Relaxed crystal structures

BeZn2P2 (P42/nmc), relaxed in r2SCAN:
{"group": "P4_2/nmc", "origin": 1, "cell": {"a": 3.895, "c": 10.664}, "sites": [["Be", "2a", 0, 0, 0], ["Zn", "4c", 0, 0, 0.2733], ["P", "4d", 0, 0.5, 0.108]]}

BeZn2P2 (I-42d), relaxed in r2SCAN:
{"group": "I-42d", "cell": {"a": 5.559, "c": 10.716}, "sites": [["Be", "4a", 0, 0, 0], ["Zn", "8c", 0, 0, 0.2651], ["P", "8d", 0.2213, 0.25, 0.125]]}

CuZn2PS (P42/nmc), relaxed in r2SCAN:
{"group": "P4_2/nmc", "origin": 2, "cell": {"a": 7.849, "c": 11.33}, "sites": [["Zn", "8g", 0.25, 0.0256, 0.1358], ["Cu", "8g", 0.25, 0.5037, 0.3939], ["Zn", "8g", 0.25, 0.5291, 0.8457], ["S", "4c", 0.75, 0.25, 1.0098], ["S", "4d", 0.25, 0.25, 0.4991], ["P", "8f", 0.0082, 0.9918, 0.25]]}

Zn6P3N (P42/nmc), relaxed in r2SCAN:
{"group": "P4_2/nmc", "origin": 2, "cell": {"a": 7.793, "c": 10.979}, "sites": [["Zn", "8g", 0.25, 0.055, 0.1204], ["Zn", "8g", 0.25, 0.4715, 0.4163], ["Zn", "8g", 0.25, 0.5543, 0.8431], ["P", "4c", 0.75, 0.25, 0.9984], ["N", "4d", 0.25, 0.25, 0.5021], ["P", "8f", 0.01, 0.99, 0.25]]}

Be5Zn7P8 (P-4m2), relaxed in r2SCAN:
{"group": "P-4m2", "cell": {"a": 7.667, "c": 21.935}, "sites": [["Be", "4j", 0.2754, 0, 0.1878], ["Zn", "4j", 0.2799, 0, 0.6937], ["Zn", "4k", 0.2116, 0.5, 0.0596], ["Zn", "4k", 0.2132, 0.5, 0.5613], ["Be", "4j", 0.2506, 0, 0.3126], ["Be", "4j", 0.2508, 0, 0.8136], ["Be", "4k", 0.2499, 0.5, 0.4334], ["Be", "4k", 0.2453, 0.5, 0.934], ["Zn", "4j", 0.2114, 0, 0.0607], ["Zn", "4j", 0.2112, 0, 0.5588], ["Zn", "4k", 0.2911, 0.5, 0.1912], ["Zn", "4k", 0.2868, 0.5, 0.6946], ["P", "2e", 0, 0, 0.1385], ["P", "2e", 0, 0, 0.6362], ["P", "2f", 0.5, 0.5, 0.113], ["P", "2f", 0.5, 0.5, 0.6174], ["P", "2g", 0, 0.5, 0.1371], ["P", "2g", 0, 0.5, 0.6376], ["P", "2g", 0, 0.5, 0.3825], ["P", "2g", 0, 0.5, 0.8789], ["P", "4h", 0.2501, 0.2501, 0], ["P", "4i", 0.2536, 0.2536, 0.5], ["P", "8l", 0.2511, 0.2332, 0.2444]]}

Be5Zn7AsP7 (P-4m2), relaxed in r2SCAN:
{"group": "P-4m2", "cell": {"a": 7.702, "c": 22.04}, "sites": [["Be", "4j", 0.2779, 0, 0.1912], ["Zn", "4j", 0.2797, 0, 0.6921], ["Zn", "4k", 0.2081, 0.5, 0.0627], ["Zn", "4k", 0.213, 0.5, 0.5606], ["Be", "4j", 0.2512, 0, 0.3141], ["Be", "4j", 0.2517, 0, 0.8102], ["Be", "4k", 0.2495, 0.5, 0.434], ["Be", "4k", 0.2453, 0.5, 0.9312], ["Zn", "4j", 0.2093, 0, 0.0663], ["Zn", "4j", 0.2107, 0, 0.5583], ["Zn", "4k", 0.2926, 0.5, 0.193], ["Zn", "4k", 0.2878, 0.5, 0.6927], ["P", "2e", 0, 0, 0.1434], ["P", "2e", 0, 0, 0.6354], ["P", "2f", 0.5, 0.5, 0.1149], ["P", "2f", 0.5, 0.5, 0.6159], ["P", "2g", 0, 0.5, 0.1408], ["P", "2g", 0, 0.5, 0.6364], ["P", "2g", 0, 0.5, 0.3835], ["P", "2g", 0, 0.5, 0.8763], ["As", "4h", 0.2468, 0.2468, 0], ["P", "4i", 0.2534, 0.2534, 0.5], ["P", "8l", 0.2518, 0.2339, 0.2467]]}

BeZn2P2 (P1), relaxed in r2SCAN:
{"group": "P1", "cell": {"a": 7.75, "b": 7.786, "c": 10.966, "alpha": 90.04, "beta": 90.11, "gamma": 90.1}, "sites": [["Be", "1a", 0, 0, 0], ["Be", "1a", 0.0012, 0.9763, 0.7519], ["Be", "1a", 0.2483, 0.2346, 0.7362], ["Be", "1a", 0.2733, 0.2336, 0.9856], ["Be", "1a", 0.4911, 0.9848, 0.2344], ["Be", "1a", 0.4954, 0.0312, 0.4876], ["Be", "1a", 0.5053, 0.5241, 0.7634], ["Be", "1a", 0.7487, 0.7442, 0.5173], ["Zn", "1a", 0.0001, 0.0191, 0.4799], ["Zn", "1a", -0.0005, 0.4584, 0.4889], ["Zn", "1a", 0.0035, 0.4972, 0.0163], ["Zn", "1a", 0.0055, 0.5174, 0.7568], ["Zn", "1a", 0.2196, 0.242, 0.2604], ["Zn", "1a", 0.2218, 0.7478, 0.2544], ["Zn", "1a", 0.2553, 0.7463, 0.5264], ["Zn", "1a", 0.2814, 0.7411, 0.9739], ["Zn", "1a", 0.4949, 0.4621, 0.4917], ["Zn", "1a", 0.4948, 0.4828, 0.2188], ["Zn", "1a", 0.5017, 0.962, 0.7615], ["Zn", "1a", 0.7178, 0.7425, 0.9804], ["Zn", "1a", 0.7197, 0.2356, 0.9871], ["Zn", "1a", 0.7444, 0.2387, 0.7228], ["Zn", "1a", 0.7743, 0.7474, 0.2533], ["Zn", "1a", 0.7837, 0.2398, 0.2625], ["P", "1a", 0.0011, 0.7678, 0.1089], ["P", "1a", 0.0042, 0.2305, 0.1111], ["P", "1a", 0.014, 0.2329, 0.6306], ["P", "1a", 0.2334, 0.0054, 0.8686], ["P", "1a", 0.2456, 0.4976, 0.3713], ["P", "1a", 0.2698, 0.4679, 0.8683], ["P", "1a", 0.2712, 0.9935, 0.3767], ["P", "1a", 0.4782, 0.2259, 0.6256], ["P", "1a", 0.4856, 0.2141, 0.1215], ["P", "1a", 0.4973, 0.7521, 0.1252], ["P", "1a", 0.519, 0.7264, 0.6282], ["P", "1a", 0.7255, 0.9889, 0.3819], ["P", "1a", 0.7406, 0.4871, 0.8674], ["P", "1a", 0.7483, 0.4994, 0.3756], ["P", "1a", 0.7734, 0.9886, 0.8671], ["P", "1a", 0.9866, 0.7567, 0.623]]}
